Relaxed structures: P42/mnm RuO2(110) on Pmn21 Ag3AsS4(010)

5 cells of RuO2(110) on 2 of Ag3AsS4(010), with [1-10] along [001]; the film is strained by +3.8% and −0.7% in the plane and +0.1% along its normal. The learned potential PET-MAD placed the film on the substrate, for up to three pairs of terminations. DFT then relaxed up to 6 Å on each side of the interface, with the rest of the substrate held and the rest of the film rigid, and the same atoms of each slab alone.

The interface (48 Ag, 16 As, 80 O, 40 Ru and 64 S atoms), relaxed in r2SCAN+rVV10:
248
Lattice="6.5578 0 0 0 15.4494 0 0 0 53.76" pbc="T T F"
S 6.11 2.111 7.285
S 6.107 5.625 7.295
S 6.11 9.836 7.285
S 6.107 13.35 7.295
Ag 3.902 1.764 8.248
Ag 3.902 9.489 8.248
Ag 3.897 5.954 8.255
Ag 3.897 13.679 8.255
As 0.218 3.866 8.413
S 2.41 3.859 8.352
As 0.218 11.591 8.413
S 2.41 11.584 8.352
Ag 6.388 0.009 8.704
Ag 6.388 7.734 8.704
S 2.48 0.001 9.223
S 2.48 7.726 9.223
S 5.896 3.863 10.451
S 5.896 11.588 10.451
Ag 3.288 3.86 10.759
Ag 3.288 11.585 10.759
As 3.469 0 11.187
As 3.469 7.724 11.187
S 5.658 7.723 11.153
S 5.658 15.448 11.153
Ag 0.336 2.116 11.95
Ag 0.336 5.609 11.95
Ag 0.336 9.84 11.95
Ag 0.336 13.334 11.95
S 2.789 1.781 12.256
S 2.789 5.944 12.256
S 2.789 9.506 12.256
S 2.789 13.668 12.256
S 6.068 2.081 14.384
S 6.068 5.644 14.384
S 6.068 9.806 14.384
S 6.068 13.368 14.384
Ag 3.615 1.747 14.69
Ag 3.615 5.978 14.69
Ag 3.615 9.471 14.69
Ag 3.615 13.703 14.69
As 0.188 3.862 15.486
S 2.372 3.862 15.491
As 0.188 11.587 15.486
S 2.372 11.587 15.491
Ag 6.533 0 15.746
Ag 6.533 7.725 15.746
S 2.553 0 16.128
S 2.553 7.725 16.128
S 5.832 3.862 17.478
S 5.832 11.587 17.478
Ag 3.254 3.862 17.86
Ag 3.254 11.587 17.86
As 3.467 0 18.12
S 5.651 0 18.115
As 3.467 7.725 18.12
S 5.651 7.725 18.115
Ag 0.336 2.116 18.917
Ag 0.336 5.609 18.917
Ag 0.336 9.84 18.917
Ag 0.336 13.334 18.917
S 2.789 1.781 19.223
S 2.789 5.944 19.223
S 2.789 9.506 19.223
S 2.789 13.668 19.223
S 6.068 2.081 21.35
S 6.068 5.644 21.35
S 6.068 9.806 21.35
S 6.068 13.368 21.35
Ag 3.615 1.747 21.656
Ag 3.615 5.978 21.656
Ag 3.615 9.471 21.656
Ag 3.615 13.703 21.656
As 0.188 3.862 22.453
S 2.372 3.862 22.458
As 0.188 11.587 22.453
S 2.372 11.587 22.458
Ag 6.533 0 22.713
Ag 6.533 7.725 22.713
S 2.553 0 23.095
S 2.553 7.725 23.095
S 5.832 3.862 24.444
S 5.832 11.587 24.444
Ag 3.254 3.862 24.827
Ag 3.254 11.587 24.827
As 3.467 0 25.087
S 5.651 0 25.082
As 3.467 7.725 25.087
S 5.651 7.725 25.082
Ag 0.336 2.116 25.883
Ag 0.336 5.609 25.883
Ag 0.336 9.84 25.883
Ag 0.336 13.334 25.883
S 2.789 1.781 26.189
S 2.789 5.944 26.189
S 2.789 9.506 26.189
S 2.789 13.668 26.189
S 6.068 2.081 28.317
S 6.068 5.644 28.317
S 6.068 9.806 28.317
S 6.068 13.368 28.317
Ag 3.619 1.597 28.642
Ag 3.619 6.126 28.643
Ag 3.548 9.514 28.686
Ag 3.549 13.658 28.686
S 2.415 3.862 29.19
As 0.239 3.862 29.376
As 0.165 11.587 29.471
Ag 0.038 0 29.561
Ag 0.039 7.725 29.56
S 2.363 11.587 29.766
S 2.571 0.015 30.237
S 2.572 7.709 30.238
Ag 3.485 3.863 31.41
S 6.009 3.862 31.392
S 5.751 11.586 31.434
S 5.731 0.016 31.916
S 5.733 7.705 31.916
As 3.595 0.213 32.189
As 3.597 7.513 32.189
Ag 3.027 11.589 32.392
Ag 0.578 1.983 32.64
Ag 0.581 5.738 32.64
Ag 0.524 9.854 32.691
Ag 0.524 13.317 32.692
S 2.955 2.113 33.222
S 2.958 5.614 33.224
S 2.818 9.171 33.438
S 2.815 14.008 33.439
O 6.15 11.59 34.44
O 6.152 2.293 34.633
O 6.153 5.438 34.633
O 6.185 8.59 34.692
O 6.184 14.591 34.694
O 1.66 3.866 35.687
O 4.192 3.866 35.729
Ru 6.201 3.866 35.742
O 1.654 0.73 35.753
O 4.192 0.72 35.775
Ru 6.202 0.729 35.775
Ru 2.939 2.288 35.776
Ru 2.939 5.443 35.776
O 1.655 7.001 35.752
O 4.192 7.011 35.774
Ru 6.202 7.002 35.774
Ru 2.917 8.556 35.825
O 1.616 10.114 35.826
Ru 6.178 10.145 35.773
Ru 6.178 13.035 35.773
O 1.617 13.066 35.826
Ru 2.917 14.625 35.825
O 4.199 10.103 35.865
O 4.197 13.077 35.865
Ru 2.914 11.589 35.972
O 6.202 2.318 37.016
O 6.202 5.413 37.015
O 6.197 8.516 37.034
O 6.197 14.664 37.034
O 6.189 11.59 37.112
O 2.901 2.329 37.697
O 2.901 5.402 37.697
O 2.902 8.497 37.737
O 2.902 14.684 37.737
O 2.9 11.59 37.81
Ru 2.903 0.781 38.941
O 4.901 0.773 38.942
Ru 6.182 2.317 38.938
O 0.905 3.866 38.944
Ru 2.899 3.866 38.931
O 4.9 3.866 38.934
Ru 6.182 5.415 38.938
O 0.906 6.96 38.95
Ru 2.903 6.95 38.941
O 4.901 6.96 38.941
Ru 6.181 8.51 38.947
Ru 6.18 14.672 38.947
O 0.906 0.771 38.95
O 0.91 10.043 38.984
Ru 2.9 10.029 38.978
O 4.894 10.041 38.976
Ru 6.181 11.591 38.99
O 0.91 13.139 38.984
O 4.894 13.14 38.976
Ru 2.9 13.151 38.978
O 2.904 2.32 40.184
O 2.904 5.41 40.184
O 2.904 8.5 40.184
O 2.904 11.59 40.184
O 2.904 14.68 40.184
O 6.178 2.322 40.885
O 6.178 5.412 40.885
O 6.178 8.502 40.885
O 6.178 11.592 40.885
O 6.178 14.682 40.885
O 1.625 0.778 42.117
O 4.173 0.778 42.121
Ru 6.178 0.776 42.107
Ru 2.898 2.323 42.135
O 1.625 3.868 42.117
O 4.173 3.868 42.121
Ru 6.178 3.866 42.107
Ru 2.898 5.413 42.135
O 1.625 6.958 42.117
O 4.173 6.958 42.121
Ru 6.178 6.956 42.107
Ru 2.898 8.502 42.135
O 1.625 10.048 42.117
O 4.173 10.048 42.121
Ru 6.178 10.046 42.107
Ru 2.898 11.592 42.135
O 1.625 13.138 42.117
O 4.173 13.138 42.121
Ru 6.178 13.136 42.107
Ru 2.898 14.682 42.135
O 6.18 2.32 43.329
O 6.18 5.41 43.329
O 6.18 8.5 43.329
O 6.18 11.59 43.329
O 6.18 14.68 43.329
O 2.896 2.319 44.076
O 2.896 5.409 44.076
O 2.896 8.498 44.076
O 2.896 11.588 44.076
O 2.896 14.678 44.076
Ru 6.174 2.316 45.189
Ru 6.174 5.406 45.189
Ru 6.174 8.496 45.189
Ru 6.174 11.586 45.189
Ru 6.174 14.676 45.189
O 0.866 0.774 45.347
O 4.925 0.772 45.344
O 0.866 3.864 45.347
O 4.925 3.862 45.344
O 0.866 6.954 45.347
O 4.925 6.952 45.344
O 0.866 10.043 45.347
O 4.925 10.041 45.344
O 0.866 13.133 45.347
O 4.925 13.131 45.344
Ru 2.896 0.775 45.368
Ru 2.896 3.864 45.368
Ru 2.896 6.954 45.368
Ru 2.896 10.044 45.368
Ru 2.896 13.134 45.368
O 2.897 2.32 46.45
O 2.897 5.41 46.45
O 2.897 8.499 46.45
O 2.897 11.589 46.45
O 2.897 14.679 46.45

The strained slab of P42/mnm RuO2(110) alone (80 O and 40 Ru atoms), relaxed in r2SCAN+rVV10:
120
Lattice="6.5578 0 0 0 15.4494 0 0 0 25.6" pbc="T T F"
O 6.198 2.323 6.892
O 6.198 5.413 6.892
O 6.198 8.502 6.892
O 6.198 11.592 6.891
O 6.198 14.682 6.892
O 1.667 0.778 8.026
O 4.172 0.778 8.027
Ru 6.199 0.778 7.971
O 1.667 3.867 8.026
O 4.172 3.868 8.027
Ru 6.199 3.868 7.971
O 1.667 6.957 8.026
O 4.172 6.957 8.027
Ru 6.199 6.958 7.971
O 1.667 10.047 8.026
O 4.172 10.047 8.027
Ru 6.199 10.048 7.971
O 1.667 13.137 8.026
O 4.172 13.137 8.027
Ru 6.199 13.137 7.971
Ru 2.92 2.323 8.173
Ru 2.92 5.413 8.173
Ru 2.92 8.502 8.173
Ru 2.92 11.592 8.173
Ru 2.92 14.682 8.173
O 6.199 2.323 9.285
O 6.199 5.413 9.285
O 6.199 8.502 9.285
O 6.199 11.592 9.285
O 6.199 14.682 9.285
O 2.92 2.323 10.021
O 2.92 5.413 10.021
O 2.92 8.503 10.021
O 2.92 11.593 10.021
O 2.92 14.683 10.021
O 0.921 0.778 11.217
Ru 2.921 0.778 11.237
O 4.919 0.778 11.216
Ru 6.199 2.323 11.2
O 0.921 3.868 11.217
Ru 2.921 3.868 11.237
O 4.919 3.868 11.216
Ru 6.199 5.413 11.2
O 0.921 6.958 11.217
Ru 2.921 6.958 11.237
O 4.919 6.958 11.216
Ru 6.199 8.503 11.2
O 0.921 10.048 11.217
Ru 2.921 10.048 11.237
O 4.919 10.048 11.216
Ru 6.199 11.593 11.2
O 0.921 13.138 11.218
Ru 2.921 13.138 11.237
O 4.919 13.138 11.216
Ru 6.199 14.683 11.2
O 2.922 2.323 12.45
O 2.922 5.413 12.45
O 2.922 8.503 12.45
O 2.922 11.592 12.45
O 2.922 14.682 12.45
O 6.196 2.324 13.151
O 6.196 5.414 13.151
O 6.196 8.504 13.151
O 6.196 11.594 13.151
O 6.196 14.684 13.151
O 1.643 0.781 14.383
O 4.19 0.781 14.387
Ru 6.196 0.778 14.373
Ru 2.916 2.325 14.401
O 1.643 3.87 14.383
O 4.19 3.87 14.387
Ru 6.196 3.868 14.373
Ru 2.916 5.415 14.401
O 1.643 6.96 14.383
O 4.19 6.96 14.387
Ru 6.196 6.958 14.373
Ru 2.916 8.505 14.401
Ru 6.196 10.048 14.373
O 1.643 10.05 14.383
O 4.19 10.05 14.387
Ru 2.916 11.595 14.401
O 1.643 13.14 14.383
O 4.19 13.14 14.387
Ru 6.196 13.138 14.373
Ru 2.916 14.685 14.401
O 6.198 2.323 15.595
O 6.198 5.413 15.595
O 6.198 8.502 15.595
O 6.198 11.592 15.595
O 6.198 14.682 15.595
O 2.914 2.321 16.342
O 2.914 5.411 16.342
O 2.914 8.501 16.342
O 2.914 11.591 16.342
O 2.914 14.681 16.342
Ru 6.192 2.319 17.455
Ru 6.192 5.409 17.455
Ru 6.192 8.499 17.455
Ru 6.192 11.588 17.455
Ru 6.192 14.678 17.455
O 0.884 0.776 17.613
Ru 2.913 0.777 17.634
O 4.943 0.774 17.61
O 0.884 3.866 17.613
Ru 2.913 3.867 17.634
O 4.943 3.864 17.61
O 0.884 6.956 17.613
Ru 2.913 6.957 17.634
O 4.943 6.954 17.61
O 0.884 10.046 17.613
Ru 2.913 10.046 17.634
O 4.943 10.044 17.61
O 0.884 13.136 17.613
Ru 2.913 13.136 17.634
O 4.943 13.134 17.61
O 2.915 2.322 18.716
O 2.915 5.412 18.716
O 2.915 8.502 18.716
O 2.915 11.592 18.716
O 2.915 14.682 18.716
